Relaxed structures from a DFT study of interstitial H in a stack of amorphous Al2O3 between Mo(110) electrodes with 6.2 more O per nm²

They can include metastable forms and reference structures, such as a clean host or a free molecule. Learned potentials proposed many of the starting structures, and made any amorphous part.

A periodic cell (Al66HMo80O113), relaxed in HSE06:
260
Lattice="10.3305 0 0 -0.961 10.8722 0 -0.2995 -0.2662 28.168" pbc="T T T"
Mo 1.609 2.439 0.045
Mo 6.503 3.798 0.028
Mo 0.963 7.776 0.033
Mo 4.251 1.667 0.132
Mo 9.394 2.939 0.056
Mo 1.03 5.264 0.134
Mo 8.804 5.825 0.063
Mo 3.443 9.9 0.103
Mo 0.823 10.608 0.144
Mo 6.894 1.131 0.153
Mo 3.598 7.228 0.211
Mo 2.947 0.704 2.221
Mo 7.935 2.008 2.235
Mo 2.686 3.419 2.187
Mo 7.688 4.789 2.212
Mo 2.429 6.124 2.228
Mo 7.453 7.514 2.198
Mo 4.831 8.156 2.214
Mo -0.444 9.566 2.155
Mo 7.263 10.164 2.159
Mo 0.291 1.391 2.272
Mo 5.317 2.72 2.265
Mo -0.007 4.071 2.265
Mo 5.065 5.42 2.253
Mo -0.221 6.878 2.252
Mo 2.148 8.861 2.289
Mo 4.613 10.811 2.268
Mo 9.403 0.376 4.42
Mo 1.494 2.407 4.448
Mo 3.897 4.439 4.438
Mo 6.29 6.488 4.421
Mo 0.996 7.854 4.41
Mo 8.667 8.549 4.447
Mo 6.807 1.055 4.472
Mo 4.147 1.715 4.47
Mo 9.17 3.118 4.461
Mo 6.542 3.739 4.464
Mo 1.236 5.156 4.463
Mo 8.917 5.807 4.476
Mo 3.642 7.167 4.454
Mo 6.047 9.214 4.466
Mo 3.427 9.875 4.459
Mo 0.75 10.557 4.456
Mo 2.689 3.418 6.646
Mo 5.069 5.433 6.622
Mo 2.427 6.118 6.641
Mo 7.491 7.559 6.608
Mo -0.463 9.568 6.601
Mo 2.956 0.679 6.702
Mo 0.284 1.424 6.65
Mo 7.977 2.034 6.709
Mo 5.37 2.689 6.689
Mo 0.023 4.103 6.7
Mo 7.705 4.807 6.683
Mo -0.242 6.853 6.71
Mo 4.853 8.136 6.688
Mo 2.197 8.835 6.705
Mo 7.227 10.241 6.708
Mo 5.607 -0.059 6.777
Mo 8.805 5.956 8.734
Mo 9.68 0.525 8.83
Mo 3.887 4.304 8.839
Mo 1.328 5.121 8.837
Mo 6.126 6.264 8.77
Mo 0.977 7.995 8.761
Mo 0.862 10.568 8.825
Mo 4.196 1.64 8.856
Mo 1.567 2.395 8.891
Mo 9.214 3.324 8.892
Mo 6.603 3.59 8.922
Mo 6.014 8.813 8.885
Mo 8.692 8.809 8.879
Mo 3.535 9.751 8.93
Mo 3.563 7.135 9.022
Mo 6.822 1.199 9.202
O 7.245 10.283 9.948
O 7.516 7.365 9.986
O 2.603 1.117 10.139
O -0.313 4.996 10.087
O 2.307 3.867 10.243
O 4.608 5.752 10.187
O 1.702 6.677 10.167
O 4.956 0.363 10.254
O -0.057 2.147 10.267
O 4.492 8.538 10.382
O 6.475 4.216 10.943
O 7.379 1.436 11.347
Al 0.243 6.5 11.369
Al 3.569 0.378 11.589
Al 5.284 5.271 11.797
Al 7.666 7.347 11.812
Al 7.214 10.62 11.77
Al 2.717 3.32 11.852
Al 7.312 3.061 11.994
O 8.226 8.989 12.016
Al -0.129 2.129 12.07
O 3.937 2.063 12.144
O 8.935 6.2 12.131
O 0.45 8.138 12.09
O 5.974 6.892 12.267
O 1.137 10.436 12.283
O 9.764 0.46 12.374
Al 4.762 8.376 12.372
O 8.989 3.372 12.521
O 3.208 7.328 12.534
Al -0.528 9.727 12.521
O 3.707 4.652 12.592
O 3.45 9.923 12.592
O 5.872 9.9 12.635
O 0.933 5.486 12.676
Al 2.018 8.781 12.657
O 1.386 2.741 12.881
O 6.111 3.754 13.307
Al 2.539 5.876 13.349
Al 9.572 4.905 13.357
Al 4.737 2.594 13.628
Al 4.654 10.405 13.949
O 5.697 1.288 14.24
O 8.154 5.352 14.409
O 1.925 8.357 14.39
O 4.786 8.603 14.38
O -0.688 9.516 14.374
Al 1.77 3.232 14.72
O 3.432 2.481 14.835
O 0.092 4.097 14.822
Al 6.803 4.284 14.905
O 2.279 5.1 14.967
H 8.251 0.044 15.131
O 7.414 8.003 15.143
Al 0.421 8.477 15.223
Al 8.144 9.615 15.343
O 8.027 3.034 15.446
O -0.209 6.862 15.438
O 3.54 10.538 15.499
Al 8.338 6.575 15.619
O 5.987 5.854 15.701
Al 5.628 7.721 15.703
Al 2.989 8.922 15.704
Al 4.691 1.44 15.948
O 5.602 3.364 16.087
Al 0.817 5.506 16.098
O 1.003 2.329 16.196
Al 9.629 3.149 16.262
O 3.933 7.667 16.474
O 1.33 9.15 16.615
Al 7.136 2.597 16.914
O 8.959 9.305 17.004
O 6.172 1.093 17.074
O 6.318 9.074 17.103
O -0.408 4.665 17.201
Al 5.623 4.928 17.249
O 1.73 6.32 17.449
O 8.187 6.65 17.384
O 3.51 1.38 17.48
Al 1.779 1.711 17.633
O 8.786 2.089 17.605
O 7.159 4.194 17.822
Al 3.577 6.638 17.836
Al 7.72 8.279 17.826
Al 0.18 9.551 17.844
O 3.904 4.772 17.938
Al 5.684 10.499 17.939
O 5.465 6.578 18.18
O 1.178 0.292 18.511
Al 8.709 5.197 18.533
O 4.183 9.907 18.631
Al 4.146 0.472 18.865
O 1.708 2.93 18.95
Al 1.11 6.78 19.052
O 0.234 8.498 19.236
O 7.566 0.306 19.326
Al 8.495 1.919 19.338
Al 2.991 4.122 19.264
O 2.941 7.549 19.311
O -0.499 6.303 19.608
O 7.554 8.132 19.593
Al 6.271 6.774 19.71
O 9.28 3.706 19.752
O 7.476 5.578 19.939
O 2.129 10.311 19.883
O 5.102 1.315 20.007
O 2.066 5.436 20.035
Al 0.475 2.996 20.214
Al 3.359 9.082 20.177
O -0.296 1.341 20.336
O 7.166 2.693 20.312
Al 1.449 -0.11 20.403
Al 9.202 7.862 20.415
O 3.81 3.471 20.681
Al 6.474 0.357 20.815
O 4.915 6.589 20.811
Al 7.747 4.239 20.984
Al 3.137 6.514 20.996
Al 5.461 2.761 21.06
O 4.731 9.618 21.196
O -0.818 9.733 21.256
O 2.58 8.062 21.71
Al 9.497 0.42 21.849
O 1.993 0.782 21.802
O 1.104 3.495 21.819
O 6.107 4.341 21.893
O 6.923 10.504 21.942
O 6.042 1.49 22.234
Al 2.891 3.75 22.222
O 9.053 7.494 22.227
O 8.866 4.658 22.338
O 3.417 5.44 22.441
O 8.908 2.059 22.464
Al 5.288 5.855 22.477
Al 5.848 9.164 22.499
Al -0.358 3.406 22.846
O 6.209 7.454 22.752
Al 2.963 0.847 23.219
Al -0.997 9.102 23.16
Al 7.364 1.918 23.264
O 3.64 2.542 23.263
Al 8.907 6.097 23.33
Al 2.19 8.498 23.371
O -0.101 0.071 23.468
O 2.812 10.139 23.694
O 0.497 8.521 23.913
O 5.355 9.24 24.219
O 7.042 3.28 24.343
O 0.007 5.751 24.347
O 0.131 2.976 24.439
O 5.112 5.798 24.355
O 7.917 8.967 24.36
O 7.582 6.11 24.479
O 7.38 0.84 24.649
O 2.498 7.261 24.63
Al 6.611 7.679 24.597
Al 0.456 1.202 24.761
O 2.184 1.26 24.779
O 2.547 4.281 24.925
Al 4.102 10.257 24.98
Al 6.435 4.778 25.118
Al 3.466 5.821 25.084
Al 3.509 2.622 25.202
O 4.824 1.127 25.313
Al 0.678 7.233 25.257
Al 7.477 10.462 25.291
Al 0.804 4.416 25.395
Al 6.288 2.118 25.538
O 5.114 3.541 25.866
O 9.877 0.374 26.006
O 1.193 5.956 26.507
O 6.575 7.737 26.49
O -0.39 8.053 26.506
O 4.122 9.474 26.544
O 4.057 5.885 26.793
O 0.316 3.469 26.896
O 7.026 4.99 26.867
O 7.309 2.307 26.978
O 2.936 2.615 26.997
O 6.744 10.409 26.966
Mo 8.377 7.907 27.922
Mo 5.867 6.379 28.003
Mo 5.66 8.927 28.012
Mo 9.358 0.28 28.092
Mo 3.832 4.234 28.146
